Relaxed structures: P63/mmc Mg(0001) on I4/mcm Ni2B(110)

7 cells of Mg(0001) on 4 of Ni2B(110), with [1-540] along [1-1-1]; the film is strained by +0.9% and −3.3% in the plane and +0.6% along its normal. The learned potential PET-MAD placed the film on the substrate, for up to three pairs of terminations. DFT then relaxed up to 6 Å on each side of the interface, with the rest of the substrate held and the rest of the film rigid, and the same atoms of each slab alone.

The interface (B32Mg35Ni64), relaxed in r2SCAN+rVV10:
131
Lattice="8.1275 0 0 -3.7973 7.1859 0 0 0 38.4" pbc="T T F"
Ni -0.41 2.691 6.675
Ni 3.654 2.691 6.675
Ni -2.309 6.284 6.675
Ni 1.755 6.284 6.675
B 0.546 0.905 7.173
B 4.609 0.905 7.173
B 1.619 2.684 7.172
B 5.683 2.684 7.172
B -1.353 4.498 7.173
B 2.711 4.498 7.173
B -0.279 6.277 7.172
B 3.784 6.277 7.172
Ni 2.575 0.893 7.66
Ni 6.639 0.893 7.66
Ni 0.676 4.486 7.66
Ni 4.74 4.486 7.66
Ni 0.595 2.088 8.914
Ni 4.659 2.088 8.914
Ni -1.416 3.299 8.906
Ni 2.648 3.299 8.906
Ni -1.303 5.681 8.914
Ni 2.76 5.681 8.914
Ni -3.314 6.891 8.906
Ni 0.749 6.891 8.906
Ni 2.573 0.898 10.051
Ni 6.637 0.898 10.051
Ni 0.675 4.491 10.051
Ni 4.739 4.491 10.051
B 0.539 0.896 10.632
B 4.603 0.896 10.632
B 1.624 2.695 10.632
B 5.688 2.695 10.632
B -1.359 4.489 10.632
B 2.705 4.489 10.632
B -0.275 6.288 10.632
B 3.789 6.288 10.632
Ni -0.408 2.695 11.195
Ni 3.656 2.695 11.195
Ni -2.307 6.288 11.195
Ni 1.757 6.288 11.195
Ni 3.577 0.293 12.367
Ni 7.641 0.293 12.367
Ni 1.569 1.503 12.367
Ni 5.633 1.503 12.367
Ni 1.678 3.886 12.367
Ni 5.742 3.886 12.367
Ni -0.329 5.096 12.367
Ni 3.735 5.096 12.367
Ni -0.408 2.695 13.539
Ni 3.656 2.695 13.539
Ni -2.307 6.288 13.539
Ni 1.757 6.288 13.539
B 0.541 0.898 14.107
B 4.605 0.898 14.107
B 1.624 2.695 14.107
B 5.688 2.695 14.107
B -1.357 4.491 14.107
B 2.706 4.491 14.107
B -0.275 6.288 14.107
B 3.789 6.288 14.107
Ni 2.574 0.897 14.67
Ni 6.634 0.9 14.658
Ni 0.677 4.49 14.665
Ni 4.739 4.491 14.671
Ni 0.602 2.096 15.846
Ni -1.419 3.294 15.845
Ni 2.757 5.677 15.848
Ni -3.305 6.888 15.829
Ni 0.751 6.898 15.846
Ni 4.657 2.088 15.858
Ni 2.66 3.298 15.855
Ni -1.294 5.675 15.852
Ni 2.571 0.938 17.013
Ni 6.639 0.888 16.98
Ni 0.687 4.487 16.999
Ni 4.726 4.459 17.015
B 0.539 0.896 17.533
B 3.786 6.275 17.537
B 4.594 0.905 17.6
B 1.652 2.745 17.61
B 5.675 2.667 17.602
B -1.392 4.448 17.569
B 2.707 4.473 17.607
B -0.261 6.339 17.562
Ni -0.414 2.697 18.211
Ni -2.296 6.279 18.187
Ni 1.748 6.287 18.231
Ni 3.668 2.689 18.341
Ni 7.663 0.28 19.178
Ni 5.686 1.418 19.237
Ni 1.498 1.521 19.228
Ni -0.321 5.09 19.155
Ni 3.777 5.145 19.234
Ni 3.515 0.321 19.266
Ni 5.745 3.828 19.299
Ni 1.726 3.922 19.329
Mg -2.086 5.88 20.807
Mg -0.175 3.168 20.852
Mg 1.191 6.296 20.875
Mg 2.401 1.533 21.502
Mg 5.205 2.257 21.459
Mg 3.277 4.356 21.504
Mg 7.58 0.328 21.634
Mg 1.269 4.713 23.824
Mg -1.648 3.731 23.868
Mg -0.968 6.766 23.868
Mg 5.745 0.58 24.039
Mg 0.577 1.692 24.057
Mg 3.552 2.687 24.084
Mg 4.257 5.768 24.06
Mg 7.557 0.288 26.633
Mg 2.37 1.315 26.633
Mg 5.311 2.341 26.633
Mg 0.124 3.368 26.633
Mg 3.065 4.394 26.633
Mg -2.122 5.421 26.633
Mg 0.819 6.447 26.633
Mg 5.776 0.606 29.242
Mg 0.589 1.633 29.242
Mg 3.53 2.659 29.242
Mg -1.657 3.686 29.242
Mg 1.284 4.713 29.242
Mg 4.225 5.739 29.242
Mg -0.962 6.766 29.242
Mg 7.559 0.286 31.871
Mg 2.372 1.313 31.871
Mg 5.313 2.339 31.871
Mg 0.126 3.366 31.871
Mg 3.067 4.393 31.871
Mg -2.12 5.419 31.871
Mg 0.821 6.446 31.871

The strained slab of P63/mmc Mg(0001) alone (Mg35), relaxed in r2SCAN+rVV10:
35
Lattice="8.1275 0 0 -3.7973 7.1859 0 0 0 24" pbc="T T F"
Mg 7.549 0.299 6.701
Mg 2.363 1.325 6.703
Mg 5.303 2.352 6.701
Mg 0.116 3.378 6.701
Mg 3.057 4.405 6.701
Mg -2.13 5.432 6.701
Mg 0.811 6.458 6.701
Mg 5.797 0.608 9.376
Mg 0.61 1.634 9.377
Mg 3.551 2.661 9.377
Mg -1.636 3.687 9.377
Mg 1.304 4.714 9.376
Mg 4.245 5.74 9.376
Mg -0.941 6.767 9.377
Mg 7.565 0.293 11.999
Mg 2.378 1.32 11.999
Mg 5.319 2.346 11.999
Mg 0.132 3.373 11.999
Mg 3.073 4.399 11.999
Mg -2.114 5.426 11.999
Mg 0.827 6.453 11.999
Mg 5.785 0.612 14.607
Mg 0.598 1.638 14.607
Mg 3.538 2.665 14.607
Mg -1.648 3.691 14.607
Mg 1.292 4.718 14.607
Mg 4.233 5.745 14.607
Mg -0.954 6.771 14.607
Mg 7.567 0.292 17.236
Mg 2.38 1.318 17.236
Mg 5.321 2.345 17.236
Mg 0.134 3.371 17.236
Mg 3.075 4.398 17.236
Mg -2.112 5.425 17.236
Mg 0.829 6.451 17.236

The interface (B32Mg35Ni64), relaxed in r2SCAN+rVV10:
131
Lattice="8.1275 0 0 -3.7973 7.1859 0 0 0 38.4" pbc="T T F"
Ni 0.599 2.091 6.8
Ni 4.662 2.091 6.8
Ni -1.412 3.301 6.801
Ni 2.652 3.301 6.801
Ni -1.3 5.684 6.8
Ni 2.764 5.684 6.8
Ni -3.311 6.894 6.801
Ni 0.753 6.894 6.801
Ni 2.576 0.899 7.737
Ni 6.639 0.899 7.737
Ni 0.677 4.492 7.737
Ni 4.741 4.492 7.737
B 0.541 0.9 8.4
B 4.605 0.9 8.4
B 1.624 2.696 8.4
B 5.688 2.696 8.4
B -1.358 4.493 8.4
B 2.706 4.493 8.4
B -0.275 6.289 8.4
B 3.789 6.289 8.4
Ni -0.408 2.697 9.004
Ni 3.656 2.697 9.004
Ni -2.307 6.29 9.004
Ni 1.757 6.29 9.004
Ni 3.577 0.296 10.137
Ni 7.641 0.296 10.137
Ni 1.57 1.504 10.135
Ni 5.634 1.504 10.135
Ni 1.678 3.889 10.137
Ni 5.742 3.889 10.137
Ni -0.329 5.097 10.135
Ni 3.735 5.097 10.135
Ni -0.408 2.695 11.31
Ni 3.656 2.695 11.31
Ni -2.307 6.288 11.31
Ni 1.757 6.288 11.31
B 0.541 0.898 11.879
B 4.605 0.898 11.879
B 1.624 2.695 11.879
B 5.688 2.695 11.879
B -1.357 4.491 11.879
B 2.706 4.491 11.879
B -0.275 6.288 11.879
B 3.789 6.288 11.879
Ni 2.573 0.898 12.447
Ni 6.637 0.898 12.447
Ni 0.674 4.491 12.447
Ni 4.738 4.491 12.447
Ni 0.596 2.09 13.619
Ni 4.66 2.09 13.619
Ni -1.412 3.3 13.619
Ni 2.652 3.3 13.619
Ni -1.303 5.683 13.619
Ni 2.761 5.683 13.619
Ni -3.311 6.893 13.619
Ni 0.753 6.893 13.619
Ni 2.571 0.899 14.795
Ni 6.637 0.898 14.802
Ni 0.674 4.491 14.8
Ni 4.737 4.49 14.796
B 0.534 0.898 15.37
B 4.61 0.898 15.367
B 1.619 2.689 15.359
B 5.689 2.688 15.368
B -1.362 4.483 15.357
B 2.707 4.496 15.358
B -0.27 6.297 15.355
B 3.786 6.293 15.368
Ni -0.411 2.692 15.929
Ni 3.657 2.693 15.901
Ni -2.309 6.289 15.898
Ni 1.758 6.29 15.927
Ni 3.578 0.292 17.1
Ni 7.641 0.289 17.129
Ni 1.563 1.507 17.104
Ni 5.632 1.504 17.126
Ni 1.674 3.889 17.091
Ni 5.745 3.885 17.104
Ni -0.325 5.094 17.079
Ni 3.731 5.094 17.101
Ni 3.676 2.686 18.248
Ni -2.338 6.295 18.243
Ni -0.399 2.709 18.325
Ni 1.741 6.28 18.317
B 1.677 2.736 18.805
B 2.703 4.446 18.804
B -1.348 4.557 18.789
B -0.335 6.248 18.791
B 0.548 0.925 18.856
B 4.592 0.877 18.854
B 5.709 2.714 18.856
B 3.748 6.242 18.862
Ni 2.567 0.899 19.389
Ni 6.641 0.895 19.409
Ni 0.679 4.494 19.45
Ni 4.742 4.481 19.411
Mg -2.787 6.522 20.817
Mg 4.133 2.435 20.856
Mg -1.333 3.822 21.043
Mg 0.279 6.701 21.042
Mg 1.084 2.288 21.081
Mg 2.712 5.098 21.113
Mg 6.65 0.877 21.816
Mg 5.051 4.405 23.505
Mg 1.409 0.31 23.734
Mg 4.4 1.293 23.842
Mg 2.196 3.353 23.826
Mg -0.136 5.406 23.779
Mg -0.743 2.469 24.014
Mg 2.81 6.338 24.053
Mg 6.175 0.965 26.51
Mg 0.988 1.991 26.51
Mg 3.928 3.018 26.51
Mg -1.258 4.044 26.51
Mg 1.682 5.071 26.51
Mg 4.623 6.097 26.51
Mg -0.564 7.124 26.51
Mg 1.453 0.256 29.118
Mg 4.394 1.283 29.118
Mg -0.793 2.309 29.118
Mg 2.148 3.336 29.118
Mg 5.089 4.363 29.118
Mg -0.098 5.389 29.118
Mg 2.843 6.416 29.118
Mg 6.176 0.963 31.748
Mg 0.99 1.989 31.748
Mg 3.93 3.016 31.748
Mg -1.256 4.043 31.748
Mg 1.684 5.069 31.748
Mg 4.625 6.096 31.748
Mg -0.562 7.122 31.748
